Relaxed crystal structures

MgNi2In (Fm-3m), relaxed in revTPSS:
{"group": "Fm-3m", "cell": {"a": 6.089}, "sites": [["Mg", "4a", 0, 0, 0], ["Ni", "8c", 0.25, 0.25, 0.25], ["In", "4b", 0.5, 0.5, 0.5]]}
